Relaxed surfaces of Cu2Mo4O13 (P-1)

Miller indices refer to the conventional cell with roughly a = 4.0 Å, b = 8.2 Å, c = 8.3 Å, alpha = 101.4°, beta = 90.4°, gamma = 102.6°. A slab's termination, or an adsorbate's site, needn't be the most stable one. Unless it was free, the lattice is the bulk crystal's, which may come from another functional.

A (100) slab with CO added as an adsorbate (1 C, 4 Cu, 8 Mo and 27 O atoms), relaxed in r2SCAN with the first 13 atoms held:
40
Lattice="1.6273 8.0616 0 -8.324 0 0 0 0 23.0291" pbc="T T F"
O -6.987 2.034 5.902
O -2.718 7.347 6.222
Mo -7.111 2.27 7.55
O 0.178 3.671 7.682
O -2.758 3.732 7.849
O -5.527 3.531 7.919
Mo -2.825 7.53 7.886
O -0.108 0.922 8.016
O -5.395 1.146 8.031
Cu -1.212 4.822 7.992
O -2.945 1.008 8.238
Mo -3.937 2.631 8.506
Cu -5.621 5.342 8.494
O -4.055 6.392 8.386
O -1.152 6.661 8.42
Mo 0.334 7.891 8.924
O -6.973 6.472 8.989
O -7.082 2.387 9.998
O -3.943 2.843 10.204
O -2.837 7.89 10.298
O -1.378 0.343 10.556
Mo -7.137 2.819 11.654
O 0.183 4.239 11.724
Mo -4.464 0.023 11.992
O -5.601 4.039 12.108
O -2.673 4.314 12.164
O -5.472 1.63 12.293
O -3.009 1.499 12.463
O 0.038 1.671 12.513
Cu -5.53 5.88 12.509
Mo -3.923 3.188 12.624
O -4.002 6.964 12.641
O -1.267 7.152 12.569
O 1.37 6.991 12.794
Mo -1.322 0.306 12.93
Cu -1.061 5.099 13.006
O -4.02 3.341 14.296
O -1.451 0.534 14.582
C -0.86 4.918 14.79
O -0.758 4.775 15.908

A (100) slab with H2O added as an adsorbate (4 Cu, 2 H, 8 Mo and 27 O atoms), relaxed in r2SCAN with the first 13 atoms held:
41
Lattice="1.6273 8.0616 0 -8.324 0 0 0 0 23.0291" pbc="T T F"
O -6.987 2.034 5.902
O -2.718 7.347 6.222
Mo -7.111 2.27 7.55
O 0.178 3.671 7.682
O -2.758 3.732 7.849
O -5.527 3.531 7.919
Mo -2.825 7.53 7.886
O -0.108 0.922 8.016
O -5.395 1.146 8.031
Cu -1.212 4.822 7.992
O -2.945 1.008 8.238
Mo -3.937 2.631 8.506
Cu -5.621 5.342 8.494
O -4.051 6.388 8.389
O -1.16 6.656 8.433
Mo 0.328 7.89 8.919
O -6.972 6.474 8.998
O -7.051 2.393 9.992
O -3.903 2.848 10.204
O -2.877 7.928 10.316
O -1.442 0.329 10.545
O 0.14 4.382 11.437
Mo -7.189 2.959 11.607
O -5.588 4.185 11.828
Mo -4.542 0.121 12.006
Cu -1.195 5.499 12.011
O -5.531 1.732 12.246
O -2.722 4.401 12.178
O -0.14 1.809 12.354
Cu -5.632 5.983 12.419
O -3.088 1.608 12.497
Mo -4.016 3.292 12.535
O -1.32 7.289 12.621
O -4.078 7.073 12.677
O 1.321 7.133 12.811
Mo -1.354 0.466 12.937
O -7.114 3.44 13.944
O -4.348 3.493 14.193
H -6.216 3.435 14.329
H -7.647 2.818 14.452
O -1.402 0.775 14.588

A (100) slab with H2O added as an adsorbate (4 Cu, 2 H, 8 Mo and 27 O atoms), relaxed in r2SCAN with the first 13 atoms held:
41
Lattice="1.6273 8.0616 0 -8.324 0 0 0 0 23.0291" pbc="T T F"
O -6.987 2.034 5.902
O -2.718 7.347 6.222
Mo -7.111 2.27 7.55
O 0.178 3.671 7.682
O -2.758 3.732 7.849
O -5.527 3.531 7.919
Mo -2.825 7.53 7.886
O -0.108 0.922 8.016
O -5.395 1.146 8.031
Cu -1.212 4.822 7.992
O -2.945 1.008 8.238
Mo -3.937 2.631 8.506
Cu -5.621 5.342 8.494
O -4.052 6.397 8.405
O -1.163 6.658 8.44
Mo 0.333 7.893 8.922
O -6.979 6.468 8.972
O -7.076 2.292 9.933
O -3.948 2.881 10.198
O -2.819 7.961 10.364
O -1.364 0.327 10.559
O 0.162 4.237 11.51
Mo -7.148 2.806 11.564
O -5.65 4.063 11.994
Cu -1.149 5.406 11.999
Mo -4.574 0.015 12.073
O -5.539 1.668 12.249
O -2.757 4.402 12.176
O -3.013 1.58 12.356
Cu -5.75 5.887 12.447
O -0.01 1.736 12.509
Mo -3.969 3.208 12.547
O -4.161 6.911 12.483
O -1.311 7.205 12.59
Mo -1.372 0.429 12.935
O 1.267 7.064 12.882
O -4.158 3.253 14.233
O -4.556 0.398 14.462
O -1.601 0.689 14.582
H -4.613 1.346 14.665
H -3.727 0.121 14.871

A (100) slab (4 Cu, 8 Mo and 26 O atoms), relaxed in r2SCAN with the first 13 atoms held:
38
Lattice="1.6273 8.0616 0 -8.324 0 0 0 0 23.0291" pbc="T T F"
O -6.987 2.034 5.902
O -2.718 7.347 6.222
Mo -7.111 2.27 7.55
O 0.178 3.671 7.682
O -2.758 3.732 7.849
O -5.527 3.531 7.919
Mo -2.825 7.53 7.886
O -0.108 0.922 8.016
O -5.395 1.146 8.031
Cu -1.212 4.822 7.992
O -2.945 1.008 8.238
Mo -3.937 2.631 8.506
Cu -5.621 5.342 8.494
O -4.054 6.392 8.389
O -1.158 6.659 8.44
Mo 0.334 7.898 8.928
O -6.973 6.476 9.001
O -7.042 2.327 9.969
O -3.945 2.844 10.202
O -2.858 7.907 10.32
O -1.385 0.362 10.555
O 0.178 4.271 11.523
Mo -7.131 2.849 11.597
Mo -4.49 0.056 12.015
Cu -1.175 5.399 12.026
O -5.638 4.086 12.086
O -2.741 4.351 12.151
O -5.484 1.677 12.29
O -3.034 1.538 12.502
O 0.007 1.767 12.517
Cu -5.579 5.925 12.521
Mo -3.976 3.216 12.647
O -1.269 7.213 12.588
O -4.036 7.013 12.677
O 1.351 7.077 12.812
Mo -1.313 0.412 12.965
O -4.091 3.393 14.312
O -1.436 0.626 14.616

A (100) slab (6 Cu, 12 Mo and 39 O atoms), relaxed in r2SCAN with the first 23 atoms held:
57
Lattice="8.324 0 0 1.6273 8.0616 0 0 0 26.9009" pbc="T T F"
O 1.314 2.569 11.162
O 4.367 2.823 11.266
O 5.496 7.935 11.763
O 6.921 0.127 11.867
O 8.505 4.466 12.713
Mo 1.195 3.053 12.816
O 2.799 4.282 12.909
O 5.651 4.539 12.919
Cu 7.181 5.636 13.238
O 2.839 1.855 13.409
Mo 4.457 3.394 13.443
Mo 3.749 0.201 13.458
O 5.368 1.74 13.492
O 8.265 1.797 13.45
Cu 2.652 6.02 13.663
O 4.183 7.118 13.982
O 7.034 7.374 13.992
Mo 7.011 0.542 14.085
O 9.653 7.19 14.188
O 1.285 3.468 15.034
O 4.338 3.722 15.138
O 3.839 0.772 15.635
O 6.892 1.025 15.739
O 1.267 1.773 7.196
O 5.414 7.106 7.663
Mo 1.157 2.185 8.811
O 8.489 3.622 8.802
O 5.572 3.583 8.91
O 2.807 3.419 8.972
Cu 7.059 4.717 9.229
Mo 5.389 7.389 9.317
O 5.347 0.864 9.433
O 8.146 0.912 9.404
O 2.865 1.031 9.373
Mo 4.375 2.516 9.591
Cu 2.648 5.199 9.672
O 7.075 6.53 9.824
O 4.2 6.264 9.93
O 1.286 6.371 10.106
Mo 8.593 7.784 10.197
Mo 1.241 3.872 16.704
O 8.547 5.285 16.795
O 5.634 5.392 16.971
O 2.759 5.127 17.077
Cu 7.186 6.457 17.229
Mo 3.831 1.079 17.31
O 5.341 2.563 17.528
O 2.859 2.731 17.468
O 8.385 2.683 17.497
Mo 4.445 4.267 17.584
Cu 2.774 6.939 17.672
O 5.399 0.175 17.929
O 2.634 0.012 17.991
Mo 7.049 1.41 18.09
O 9.668 8.035 18.099
O 4.42 4.551 19.238
O 6.94 1.821 19.705

A (1-10) slab (8 Cu, 16 Mo and 52 O atoms), relaxed in r2SCAN:
76
Lattice="8.324 0 0 1.6568 8.1424 0 0 0 30.8794" pbc="T T F"
O 6.052 6.638 7.02
O 1.399 0.977 7.935
O 4.847 4.68 8.455
Mo 5.915 6.08 8.587
O 7.59 5.075 8.776
Cu 3.396 4.057 9.267
O 1.795 7.042 9.312
O 4.772 7.416 9.406
Mo 1.347 0.437 9.514
O 7.235 7.359 9.612
O 1.686 4.281 9.767
Mo 8.971 5.704 9.815
O 2.897 1.498 10.303
O 8.546 1.537 10.281
Mo 4.524 0.456 10.535
O 5.608 1.817 10.498
O 5.632 5.399 11.049
Cu 7.299 2.424 11.269
O 8.566 5.775 11.483
Cu 2.673 2.857 11.63
O 3.046 7.664 11.792
O 6.123 8.069 12.163
O 4.228 3.575 12.467
Mo 5.474 4.774 12.641
O 1.344 3.518 12.717
O 7.098 3.721 12.66
Mo 8.678 4.718 13.502
O 4.561 6.183 13.543
Mo 2.905 7.477 13.498
O 7.046 6.002 13.644
O 1.652 6.077 13.66
O 0.228 0.687 13.952
O 2.816 0.383 14.254
Mo 6.119 7.484 14.394
O 5.68 0.575 14.472
O 5.514 4.048 14.847
Cu 7.311 1.394 15.098
O 8.566 4.119 15.112
Cu 2.523 1.496 15.781
O 2.925 6.913 15.767
O 5.976 6.984 16.032
O 4.154 2.315 16.407
Mo 5.371 3.548 16.485
O 7.018 2.507 16.626
O 1.281 2.203 16.928
O 1.514 4.955 17.219
O 4.444 5.03 17.236
O 6.929 4.849 17.337
Mo 8.585 3.556 17.381
Mo 2.812 6.314 17.378
Mo 6.016 6.258 18.238
O 4.392 7.312 18.219
O 1.822 7.514 18.162
O 7.262 7.457 18.412
O 5.368 2.963 18.717
O 8.444 3.368 19.087
Cu 7.16 0.033 19.249
O 2.924 5.258 19.397
Cu 2.534 0.465 19.61
O 5.859 5.633 19.831
Mo 5.309 2.434 20.344
O 4.226 1.073 20.381
O 1.287 1.352 20.599
O 6.936 1.392 20.576
Mo 2.52 5.329 21.064
O 1.48 6.752 21.113
O 4.255 3.673 21.267
Mo 8.486 2.453 21.366
O 6.719 3.616 21.473
O 1.371 3.991 21.568
Cu 8.094 6.975 21.612
O 3.9 5.958 22.103
Mo 5.575 4.952 22.292
O 6.643 6.352 22.424
O 8.434 1.913 22.944
O 5.439 4.394 23.859

A (1-11) slab (8 Cu, 16 Mo and 52 O atoms), relaxed in r2SCAN:
76
Lattice="8.3093 0 0 -2.6951 8.8497 0 0 0 28.9704" pbc="T T F"
O 5.419 2.321 7.079
O -1.151 4.942 7.697
O 0.791 7.158 7.77
O 7.161 0.268 8.119
Cu 4.178 1.516 8.194
Mo 5.926 3.569 8.232
O 1.006 3.193 8.748
O 4.497 4.444 8.666
Mo -0.403 6.366 8.665
O -1.733 7.54 9.015
O 2.969 1.521 9.543
O 3.834 6.962 9.601
Mo 4.867 8.375 9.567
O 6.505 2.82 9.678
Cu 3.357 5.252 10.002
Mo 1.593 2.458 10.148
O 0.298 5.812 10.151
O 0.288 1.103 10.402
O 6.286 0.38 10.862
O 2.305 4.055 11.016
O 0.003 3.342 11.496
O 5.692 7.477 11.625
Mo 7.034 1.963 11.713
Cu 2.549 8.128 12.013
O 5.585 2.757 12.232
O 2.18 1.651 12.253
Mo 0.987 4.998 12.262
O 2.069 6.374 12.251
O -0.621 5.865 12.705
O 4.978 5.364 13.138
Mo 6.066 6.734 13.125
O 7.608 1.216 13.156
O 4.157 0.151 13.313
Cu 4.474 3.643 13.517
Mo 2.685 0.958 13.75
O 1.38 4.246 13.756
O -1.285 8.41 13.929
O 4.726 7.649 14.355
O 3.369 2.562 14.615
O 1.071 1.8 15.041
Mo 8.106 0.403 15.22
O -1.594 5.964 15.214
Cu 3.622 6.567 15.454
O 6.633 1.21 15.657
O 3.183 0.145 15.815
Mo 2.03 3.477 15.845
O 3.117 4.847 15.833
O 0.408 4.346 16.265
O 6.027 3.837 16.719
Mo -1.201 5.212 16.708
O 2.51 7.454 16.738
O -2.394 8.559 16.717
Cu 5.547 2.082 16.957
O 2.403 2.734 17.346
Mo 1.061 8.248 17.258
O -0.217 6.869 17.475
O 5.79 6.156 17.954
O 4.504 0.981 18.108
O 2.193 0.258 18.568
O -0.512 4.399 18.819
Mo -1.807 7.753 18.822
Cu 4.739 4.959 18.969
O 1.59 7.39 19.293
Mo 3.228 1.836 19.403
O 4.262 3.248 19.369
O 5.126 8.69 19.427
O 1.519 2.671 19.955
O -1.219 7.018 20.222
Mo 0.189 3.845 20.305
O 3.599 5.767 20.304
Mo 2.169 6.641 20.739
Cu 3.918 8.695 20.777
O 3.63 1.093 20.851
O 7.304 3.053 21.2
O 0.937 5.269 21.273
O 2.676 7.889 21.891
